Relaxed structures from a DFT study of the reaction Si-CH3 + H2 → Si-H + CH4 of one molecule with one Si-CH3 bond in hydrogenated amorphous silicon carbide (SiC:H) with 42% H (modelled as Si40C44H60)

They can include metastable forms, forms that only their symmetry keeps from distorting, and reference structures, such as a clean host or a free molecule. Many lattices were held, and may come from another functional. Learned potentials proposed many of the starting structures, and made any amorphous part.

A cell of the film with the gas or its products, at a minimum along the reaction's path (44 C, 62 H and 40 Si atoms), relaxed in r2SCAN+rVV10:
146
Lattice="10.943 0.0954 0.0464 0.0958 11.2304 -0.11 0.0471 -0.1086 11.5707" pbc="T T T"
Si 9.608 3.098 0.029
Si 8.39 5.731 0.045
C 7.877 3.94 0.068
H 0.72 7.329 0.093
H 7.16 7.877 0.112
H 7.915 10.864 0.113
H 3.062 1.068 0.177
C 6.883 6.82 0.224
H 5.604 11.003 0.252
Si 4.021 4.337 0.383
H 10.078 9.695 0.445
C 10.872 10.439 0.586
Si 1.598 9.518 0.728
Si 3.072 6.866 0.858
C 1.398 7.674 0.876
H 2.781 3.832 1.049
H 10.612 5.905 1.066
C 4.492 8.052 1.17
C 6.993 1.777 1.52
C 9.597 5.883 1.477
H 10.635 11.021 1.486
H 6.032 1.249 1.601
Si 6.925 3.693 1.691
C 5.345 4.803 1.678
Si 5.83 6.732 1.735
H 0.343 2.818 1.787
C 10.187 2.942 1.81
H 0.944 7.401 1.831
H 3.006 5.926 2.013
H 9.443 6.848 1.958
H 2.928 11.184 1.966
C 2.535 10.186 2.196
H 9.831 2.041 2.325
H 7.576 1.389 2.37
H 4.859 4.509 2.617
Si 9.568 4.48 2.716
Si 3.89 8.987 2.651
H 10.204 8.441 2.778
H 7.678 7.64 3.009
H 1.88 10.304 3.068
C 7.803 4.216 3.306
H 4.69 1.086 3.399
C 6.733 7.194 3.369
H 3.185 7.872 3.384
H 9.355 0.081 3.832
H 10.503 4.758 3.846
C 10.425 8.117 3.799
H 10.228 7.05 3.9
H 0.563 8.165 3.908
C 5.026 9.671 3.917
H 7.832 3.317 3.95
H 4.653 5.597 3.996
H 0.188 10.793 3.971
H 2.175 1.4 4.14
H 5.331 2.747 4.314
H 7.57 0.432 4.433
Si 7.048 5.638 4.354
Si 5.136 0.209 4.509
C 10.141 10.941 4.487
Si 6.24 8.503 4.686
C 5.226 5.367 4.904
H 2.654 3.663 5.042
Si 9.628 9.245 5.032
C 6.818 0.612 5.208
H 9.266 5.77 5.274
H 2.981 6.645 5.348
H 2.507 9.026 5.296
Si 4.972 3.623 5.449
H 6.88 1.67 5.471
C 7.8 9.114 5.523
Si 3.914 9.498 5.463
Si 2.524 1.373 5.592
H 9.86 2.194 5.563
H 0.633 4.878 5.595
C 8.3 5.938 5.771
C 3.875 0.13 5.919
C 3.13 3.189 5.929
Si 10.183 0.831 6.074
Si 4.266 6.482 6.08
H 1.378 10.746 6.112
C 5.039 8.159 6.233
H 1.225 6.367 6.288
C 1.079 0.566 6.511
H 0.565 3.023 6.481
C 0.964 5.337 6.533
Si 7.434 10.727 6.529
Si 8.422 7.703 6.657
C 6.241 3.656 6.822
H 0.11 7.994 6.772
C 10.115 8.642 6.751
Si 7.895 4.558 7.069
H 6.477 2.651 7.179
H 0.593 2.933 7.215
H 9.755 2.96 7.209
H 0.106 5.342 7.216
Si 2.437 4.401 7.273
C 8.962 0.263 7.466
Si 4.543 0.39 7.614
H 5.327 1.618 7.55
C 3.853 5.586 7.677
C 5.997 10.383 7.836
C 9.039 3.269 7.966
Si 5.751 8.487 7.965
H 1.286 7.049 8.122
H 2.803 9.392 8.065
Si 9.93 9.969 8.123
Si 5.131 4.306 8.195
Si 1.387 0.6 8.345
C 7.474 7.754 8.283
H 9.639 3.864 8.664
H 0.548 1.728 8.805
Si 7.724 5.956 8.828
C 3.225 0.855 8.939
Si 8.665 1.613 8.869
C 2.139 3.722 9.025
C 0.523 10.403 9.039
C 1.684 7.294 9.106
H 1.212 3.187 9.211
Si 3.422 6.572 9.241
Si 1.885 9.14 9.245
Si 3.721 2.716 9.324
Si 8.203 9.139 9.446
C 6.277 4.917 9.514
C 4.859 7.773 9.508
Si 6.559 10.889 9.531
H 2.098 4.601 9.679
H 9.997 5.301 9.729
C 7.031 1.466 9.81
H 1.013 6.844 9.84
H 9.65 7.015 9.937
C 9.208 6.016 9.969
Si 6.533 3.262 10.414
Si 5.583 6.301 10.518
Si 3.466 0.039 10.647
C 9.533 1.405 10.623
Si 10.943 0.223 10.796
H 8.66 8.631 10.764
C 2.737 9.61 10.801
C 5.285 10.555 10.846
C 4.754 2.872 10.93
H 1.21 0.968 10.996
H 10.645 3.907 10.982
C 3.793 5.792 10.967
Si 4.479 8.868 11.019
Si 7.877 0.976 11.467
H 4.742 1.975 11.555

A cell of the film with the gas or its products, at a minimum along the reaction's path (44 C, 62 H and 40 Si atoms), relaxed in r2SCAN+rVV10:
146
Lattice="10.943 0.0954 0.0464 0.0958 11.2304 -0.11 0.0471 -0.1086 11.5707" pbc="T T T"
H 4.691 2.097 0.12
H 0.702 7.299 0.143
Si 9.564 3.097 0.172
C 7.838 3.942 0.184
Si 8.351 5.732 0.167
H 7.134 7.883 0.221
H 7.874 10.866 0.192
H 3.036 1.062 0.276
C 6.849 6.827 0.327
H 5.573 11.004 0.335
Si 3.985 4.35 0.452
H 10.037 9.672 0.516
C 10.828 10.414 0.67
Si 1.557 9.498 0.806
Si 3.055 6.879 0.92
C 1.365 7.65 0.939
H 2.722 3.835 1.046
H 10.543 5.908 1.251
C 4.462 8.072 1.25
C 6.93 1.769 1.604
C 9.518 5.876 1.633
H 10.589 10.985 1.578
H 5.975 1.231 1.68
Si 6.848 3.685 1.787
C 5.284 4.811 1.763
Si 5.782 6.739 1.828
H 0.906 7.367 1.89
H 0.233 2.763 1.982
C 10.082 2.923 1.972
H 3.035 5.954 2.068
H 9.346 6.838 2.115
H 2.859 11.169 2.064
C 2.477 10.165 2.287
H 7.512 1.387 2.457
H 9.683 2.026 2.463
H 1.273 4.785 2.572
H 4.805 4.525 2.707
Si 3.847 8.983 2.741
H 10.148 8.488 2.842
Si 9.441 4.466 2.868
H 7.625 7.607 3.131
H 1.811 10.271 3.152
H 2.764 4.156 3.278
C 7.674 4.196 3.42
H 4.632 1.085 3.502
C 1.743 4.468 3.502
C 6.664 7.182 3.477
H 3.16 7.85 3.467
H 9.315 0.142 3.939
H 1.189 3.627 3.919
C 10.385 8.179 3.864
H 10.207 7.11 3.978
H 0.522 8.245 3.96
C 4.972 9.67 4.016
H 7.71 3.296 4.06
H 10.262 4.758 4.066
H 4.559 5.549 4.113
H 0.143 10.853 4.082
H 1.744 5.305 4.205
H 2.159 1.436 4.266
H 7.509 0.426 4.513
H 5.255 2.73 4.453
Si 6.953 5.629 4.471
Si 5.08 0.207 4.61
C 10.096 11.002 4.599
Si 6.185 8.502 4.785
C 5.13 5.351 5.03
Si 9.585 9.287 5.116
C 6.768 0.616 5.296
H 2.636 3.66 5.297
H 9.191 5.796 5.32
H 2.451 9.024 5.384
H 6.837 1.676 5.549
Si 4.938 3.605 5.6
H 2.838 6.644 5.557
C 7.754 9.125 5.611
Si 3.857 9.491 5.561
Si 2.49 1.379 5.721
H 9.816 2.28 5.716
C 8.245 5.947 5.86
C 3.822 0.116 6.024
C 3.122 3.141 6.14
Si 10.134 0.903 6.185
Si 4.176 6.471 6.203
H 1.297 10.812 6.221
C 4.979 8.144 6.331
C 1.023 0.634 6.629
Si 7.394 10.74 6.619
Si 8.385 7.713 6.736
C 10.083 8.649 6.821
C 6.247 3.653 6.94
H 1.193 4.931 6.907
H 11.023 8.088 6.865
Si 7.918 4.552 7.164
H 6.481 2.648 7.302
H 9.998 3.109 7.504
Si 2.43 4.311 7.483
C 8.931 0.279 7.56
H 5.281 1.619 7.625
Si 4.504 0.387 7.708
C 3.809 5.559 7.801
C 5.964 10.387 7.923
C 9.101 3.299 8.105
H 1.325 7.055 8.117
Si 5.719 8.489 8.053
H 2.78 9.42 8.145
Si 9.905 9.976 8.201
Si 5.12 4.298 8.309
C 7.447 7.756 8.368
Si 1.346 0.634 8.458
H 0.51 1.754 8.93
H 9.491 3.911 8.926
Si 7.72 5.961 8.926
C 3.196 0.857 9.04
Si 8.668 1.622 8.965
C 1.661 7.299 9.132
C 0.491 10.414 9.127
C 2.129 3.687 9.232
Si 3.395 6.578 9.333
Si 1.855 9.148 9.314
H 1.204 3.149 9.41
Si 3.72 2.696 9.457
Si 8.174 9.148 9.524
C 6.268 4.927 9.613
C 4.834 7.78 9.593
Si 6.534 10.901 9.611
H 0.952 6.834 9.822
C 7.019 1.483 9.888
H 2.092 4.576 9.87
H 9.997 5.35 9.858
C 9.183 6.036 10.101
H 9.6 7.047 10.09
Si 6.519 3.268 10.514
Si 5.564 6.313 10.605
Si 3.433 0.036 10.74
C 9.508 1.413 10.741
H 8.616 8.649 10.849
Si 10.908 0.217 10.897
C 2.703 9.603 10.883
C 5.258 10.565 10.926
C 4.753 2.868 11.042
C 3.776 5.804 11.04
H 1.181 0.949 11.11
Si 4.454 8.878 11.101
H 10.614 3.918 11.162
Si 7.839 0.98 11.557

A cell of the film after the reaction, with the volatile product taken out (43 C, 58 H and 40 Si atoms), relaxed in r2SCAN+rVV10:
141
Lattice="10.943 0.0954 0.0464 0.0958 11.2304 -0.11 0.0471 -0.1086 11.5707" pbc="T T T"
H 4.689 2.074 0.113
Si 9.58 3.098 0.148
H 0.704 7.303 0.145
C 7.849 3.94 0.18
Si 8.355 5.733 0.158
H 7.122 7.876 0.219
H 7.869 10.861 0.201
H 3.028 1.051 0.28
C 6.845 6.819 0.333
H 5.564 10.996 0.348
Si 3.99 4.328 0.494
H 10.033 9.662 0.515
C 10.822 10.406 0.671
Si 1.552 9.494 0.812
Si 3.035 6.854 0.958
C 1.356 7.649 0.95
H 2.749 3.82 1.153
H 10.57 5.906 1.184
C 4.449 8.047 1.273
C 6.966 1.774 1.626
C 9.555 5.887 1.595
H 10.578 10.977 1.577
H 6.011 1.236 1.722
Si 6.892 3.691 1.801
C 5.309 4.8 1.787
Si 5.789 6.731 1.842
H 0.312 2.837 1.91
C 10.156 2.952 1.931
H 0.879 7.373 1.893
H 2.967 5.918 2.117
H 9.403 6.855 2.069
H 2.866 11.166 2.058
C 2.476 10.165 2.288
H 9.808 2.047 2.447
H 7.565 1.393 2.469
H 4.825 4.507 2.727
Si 9.53 4.488 2.841
H 10.122 8.51 2.846
Si 3.838 8.979 2.754
H 7.63 7.636 3.127
H 1.811 10.283 3.153
C 7.759 4.217 3.421
H 4.629 1.087 3.505
C 6.681 7.192 3.481
H 3.141 7.858 3.488
H 9.306 0.147 3.946
C 10.362 8.188 3.864
H 10.461 4.774 3.976
H 10.172 7.121 3.97
H 0.501 8.24 3.956
C 4.965 9.67 4.024
H 7.79 3.318 4.065
H 4.595 5.577 4.107
H 0.134 10.856 4.093
H 2.123 1.411 4.244
H 5.284 2.743 4.43
H 7.501 0.416 4.524
Si 6.995 5.639 4.469
Si 5.073 0.209 4.615
C 10.086 11.007 4.609
Si 6.181 8.503 4.793
C 5.164 5.365 5.022
Si 9.574 9.292 5.125
H 2.607 3.691 5.192
C 6.76 0.612 5.306
H 9.226 5.788 5.351
H 2.439 9.031 5.393
H 2.851 6.604 5.525
H 6.834 1.672 5.555
Si 4.941 3.618 5.569
C 7.746 9.124 5.623
Si 3.846 9.498 5.566
Si 2.469 1.39 5.696
H 9.789 2.283 5.73
C 8.269 5.944 5.871
C 3.807 0.13 6.023
C 3.093 3.179 6.051
Si 10.119 0.908 6.194
Si 4.181 6.467 6.196
H 1.289 10.83 6.22
C 4.966 8.148 6.336
C 1.013 0.652 6.633
Si 7.383 10.736 6.631
Si 8.384 7.712 6.745
C 10.077 8.65 6.828
C 6.232 3.649 6.932
H 1.182 4.964 6.896
H 11.017 8.091 6.87
Si 7.905 4.548 7.167
H 6.466 2.642 7.285
Si 2.42 4.324 7.441
H 9.986 3.11 7.522
C 8.92 0.275 7.569
H 5.275 1.615 7.635
Si 4.492 0.387 7.712
C 3.805 5.554 7.797
C 5.948 10.382 7.933
C 9.082 3.293 8.117
H 1.316 7.037 8.128
Si 5.704 8.481 8.062
H 2.776 9.403 8.151
Si 9.897 9.973 8.208
Si 5.111 4.29 8.308
C 7.433 7.753 8.372
Si 1.339 0.63 8.462
H 9.464 3.907 8.941
Si 7.699 5.957 8.926
C 3.188 0.851 9.047
Si 8.655 1.614 8.973
H 0.498 1.739 8.951
C 1.651 7.284 9.143
C 0.489 10.405 9.128
C 2.12 3.68 9.189
Si 3.383 6.557 9.347
Si 1.85 9.134 9.318
H 1.192 3.144 9.362
Si 3.708 2.694 9.458
Si 8.163 9.144 9.53
C 6.254 4.917 9.619
C 4.821 7.76 9.608
Si 6.522 10.893 9.624
H 2.068 4.575 9.818
H 9.986 5.354 9.84
H 0.938 6.827 9.832
C 7.009 1.474 9.904
C 9.171 6.038 10.086
H 9.585 7.049 10.071
Si 6.512 3.261 10.525
Si 5.55 6.295 10.622
Si 3.425 0.024 10.746
C 9.505 1.402 10.74
Si 10.905 0.208 10.898
H 8.604 8.643 10.855
C 2.695 9.592 10.888
C 5.249 10.549 10.941
H 1.177 0.94 11.114
C 4.74 2.859 11.054
H 10.611 3.911 11.096
C 3.761 5.78 11.071
Si 4.441 8.859 11.116
Si 7.843 0.976 11.568

A cell of the film with the gas or its products, at a minimum along the reaction's path (44 C, 62 H and 40 Si atoms), relaxed in r2SCAN+rVV10:
146
Lattice="11.4474 0.0899 0.2457 0.0923 10.924 -0.1013 0.2457 -0.1011 11.2469" pbc="T T T"
C 1.9 2.393 0.087
Si 3.031 0.872 0.199
H 6.264 9.323 0.255
C 3.359 5.322 0.381
H 2.771 9.373 0.388
C 2.124 10.262 0.386
H 5.347 0.436 0.913
C 10.55 1.979 0.941
H 7.332 2.657 0.936
C 9.464 4.966 0.892
Si 5.128 5.793 0.866
C 8.596 7.999 0.862
Si 10.444 8.593 0.877
H 10.47 5.361 1.088
H 4.851 7.217 1.122
H 11.289 7.443 1.308
Si 9.483 0.483 1.414
C 4.465 0.849 1.42
H 2.866 5.322 1.368
Si 0.697 2.446 1.58
H 5.32 3.595 1.707
H 4.741 1.817 1.841
H 9.012 4.769 1.877
Si 1.102 10.339 1.933
H 7.064 9.913 2.038
C 10.717 10.054 2.039
H 0.645 3.796 2.203
C 5.554 4.54 2.223
H 4.243 0.172 2.255
H 7.187 1 2.288
H 6.641 4.514 2.377
H 5.421 8.038 2.523
Si 7.685 8.676 2.542
C 8.195 1.073 2.71
H 6.43 6.626 2.697
C 1.246 1.121 2.775
H 8.417 2.141 2.817
H 1.63 9.253 2.813
H 2.308 1.291 2.992
C 6.248 7.623 3.101
H 10.682 7.824 3.386
H 8.584 6.11 3.516
H 3.325 5.069 3.644
H 0.732 1.217 3.733
Si 10.406 9.235 3.728
H 4.342 1.991 3.874
H 7.843 3.475 3.943
Si 4.683 4.488 3.883
H 10.56 4.305 4.002
H 0.771 6.819 3.951
C 8.61 9.316 4.085
H 2.834 10.204 4.112
Si 8.234 0.353 4.462
H 10.509 1.428 4.454
H 5.212 9.743 4.483
C 4.526 2.757 4.634
C 8.715 6.195 4.604
Si 5.545 7.316 4.818
C 0.388 6.458 4.907
H 4.132 7.8 4.887
C 7.672 3.446 5.025
Si 10.416 5.369 5.047
H 0.871 9.771 4.958
C 2.851 10.608 5.12
C 5.562 5.511 5.175
H 3.655 0.288 5.342
C 9.797 1.291 5.272
H 1.894 2.36 5.29
H 1.891 0.316 5.392
H 1.175 5.881 5.395
Si 8.401 7.887 5.364
C 11.287 9.568 5.39
Si 7.381 5.209 5.487
Si 6.125 2.458 5.558
C 6.714 0.662 5.673
H 2.685 5.205 5.721
H 2.862 9.786 5.833
Si 5.889 9.9 5.798
Si 3.147 2.768 5.971
Si 9.183 2.941 6.011
C 6.663 8.136 6.067
H 8.194 9.894 6.163
Si 11.313 7.93 6.329
Si 10.385 10.872 6.408
C 3.058 4.538 6.5
C 10.24 4.484 6.704
Si 4.82 4.951 6.831
C 9.549 7.658 6.872
C 8.724 10.331 6.995
H 0.838 2.691 7.206
C 5.735 3.313 7.239
H 4.299 8.837 7.263
C 4.85 9.78 7.331
Si 7.524 0.845 7.374
H 2.464 4.67 7.403
C 7.601 5.59 7.369
H 1.661 6.853 7.399
H 4.119 10.567 7.48
C 8.461 2.452 7.582
C 0.923 7.635 7.619
H 2.877 0.859 7.673
C 3.364 1.835 7.651
Si 9.353 5.965 7.683
Si 6.585 7.19 7.763
H 1.505 8.545 7.821
Si 11.436 3.845 8.028
H 4.025 6.99 7.953
H 0.398 0.562 8.145
Si 7.292 3.868 8.055
C 4.921 6.369 8.077
Si 8.873 8.904 8.099
H 0.813 4.898 8.22
C 10.81 0.326 8.272
H 2.707 2.457 8.282
Si 5.061 2.12 8.524
Si 9.676 1.762 8.786
C 6.439 0.729 8.909
Si 5.903 9.871 8.87
H 2.1 10.022 8.913
C 7.28 8.523 9.029
H 4.864 5.963 9.095
H 2.655 4.154 9.382
C 9.899 6.247 9.534
Si 11.553 7.323 9.527
Si 10.184 10.014 9.541
C 10.827 2.961 9.651
H 10.395 5.293 9.783
H 1.076 6.388 10.041
H 4.993 9.596 10.011
H 3.824 0.61 10.078
Si 7.941 1.091 10.144
H 6.584 6.292 10.118
Si 1.283 10.17 10.149
C 5.008 3.012 10.195
Si 6.758 3.868 10.275
Si 0.535 1.647 10.424
C 11.393 8.953 10.443
Si 3.288 3.679 10.64
H 5.204 2.199 10.907
C 6.886 5.63 10.942
Si 7.845 8.999 10.899
C 8.914 10.599 10.915
C 7.933 2.685 11.15
H 3.152 6.064 11.09
Si 8.744 6.196 11.219
Si 9.784 3.202 11.286

A cell of the film after the reaction, with the volatile product taken out (43 C, 58 H and 40 Si atoms), relaxed in r2SCAN+rVV10:
141
Lattice="11.4474 0.0899 0.2457 0.0923 10.924 -0.1013 0.2457 -0.1011 11.2469" pbc="T T T"
C 1.909 2.398 0.088
Si 3.04 0.878 0.2
H 6.26 9.327 0.259
C 3.358 5.325 0.37
H 2.79 9.382 0.394
C 2.137 10.267 0.397
H 5.348 0.415 0.904
C 10.561 1.99 0.948
H 7.33 2.67 0.93
C 9.462 4.975 0.89
Si 5.125 5.796 0.861
C 8.604 8.011 0.858
Si 10.456 8.603 0.885
H 10.468 5.372 1.087
H 4.836 7.214 1.138
H 11.29 7.447 1.318
Si 9.502 0.491 1.423
C 4.479 0.852 1.412
H 2.863 5.322 1.355
Si 0.712 2.457 1.587
H 5.345 3.594 1.676
H 4.777 1.822 1.814
H 9.01 4.78 1.876
H 7.093 9.929 2.041
Si 1.14 10.354 1.96
C 10.749 10.064 2.051
H 0.652 3.814 2.193
C 5.563 4.534 2.206
H 4.25 0.193 2.258
H 7.208 1.011 2.288
H 6.65 4.522 2.365
H 5.449 8.072 2.498
Si 7.712 8.688 2.54
C 8.214 1.081 2.716
H 6.442 6.65 2.665
C 1.268 1.14 2.792
H 8.438 2.149 2.822
H 1.699 9.313 2.877
H 2.33 1.31 3.015
C 6.262 7.641 3.083
H 10.733 7.848 3.418
H 8.592 6.127 3.512
H 3.323 5.022 3.611
Si 10.45 9.26 3.747
H 0.752 1.227 3.751
H 4.412 1.941 3.849
H 7.855 3.478 3.939
Si 4.685 4.459 3.859
H 10.572 4.326 4.008
H 0.798 6.824 3.975
C 8.644 9.328 4.087
Si 8.247 0.36 4.466
H 10.52 1.439 4.467
H 5.037 9.848 4.509
C 4.552 2.717 4.607
C 8.713 6.211 4.601
Si 5.532 7.311 4.786
H 4.118 7.794 4.839
C 0.394 6.473 4.927
C 7.68 3.454 5.02
H 0.939 9.847 5.022
Si 10.417 5.389 5.053
C 5.552 5.503 5.149
C 9.803 1.304 5.281
H 1.968 2.078 5.317
H 1.171 5.898 5.435
Si 8.395 7.907 5.357
C 11.345 9.61 5.416
Si 7.376 5.217 5.474
Si 6.141 2.457 5.55
H 2.652 5.08 5.63
C 6.717 0.663 5.667
Si 5.824 9.939 5.776
Si 3.18 2.658 5.95
Si 9.185 2.953 6.015
C 6.631 8.163 6.031
H 8.181 9.901 6.17
Si 11.325 7.954 6.341
C 3.036 4.447 6.432
Si 10.392 10.888 6.42
C 10.236 4.498 6.708
Si 4.79 4.928 6.793
C 9.548 7.678 6.865
C 8.727 10.338 6.993
H 0.828 2.695 7.195
C 5.731 3.313 7.229
H 4.269 8.833 7.226
H 2.426 4.591 7.323
C 4.793 9.791 7.31
Si 7.523 0.848 7.371
C 7.59 5.609 7.353
H 1.649 6.843 7.41
H 4.035 10.551 7.451
C 8.455 2.461 7.583
C 0.924 7.635 7.634
H 2.878 0.846 7.738
C 3.394 1.804 7.662
Si 9.343 5.982 7.677
Si 6.553 7.199 7.733
H 1.52 8.536 7.837
H 3.99 6.98 7.911
Si 7.283 3.884 8.045
Si 11.433 3.851 8.028
C 4.886 6.359 8.034
Si 8.861 8.912 8.099
H 0.392 0.566 8.16
H 2.743 2.478 8.246
H 0.822 4.897 8.218
C 10.803 0.334 8.286
Si 5.075 2.118 8.527
Si 9.671 1.771 8.791
Si 5.869 9.881 8.849
C 6.436 0.728 8.904
H 2.107 10.022 8.927
C 7.252 8.533 9.008
H 4.832 5.96 9.056
H 2.664 4.148 9.367
C 9.889 6.258 9.53
Si 11.547 7.327 9.536
Si 10.18 10.017 9.547
C 10.828 2.966 9.653
H 10.381 5.299 9.772
H 4.975 9.601 10.001
H 3.826 0.615 10.077
Si 7.939 1.095 10.146
H 6.582 6.303 10.109
H 1.061 6.386 10.055
C 5.016 3.017 10.192
Si 1.288 10.174 10.162
Si 6.761 3.88 10.269
Si 0.541 1.653 10.43
C 11.395 8.96 10.45
Si 3.294 3.681 10.631
H 5.215 2.208 10.907
C 6.883 5.644 10.936
Si 7.84 9.008 10.895
C 8.916 10.607 10.92
C 7.936 2.694 11.145
H 3.152 6.069 11.08
Si 8.744 6.207 11.216
Si 9.788 3.209 11.289
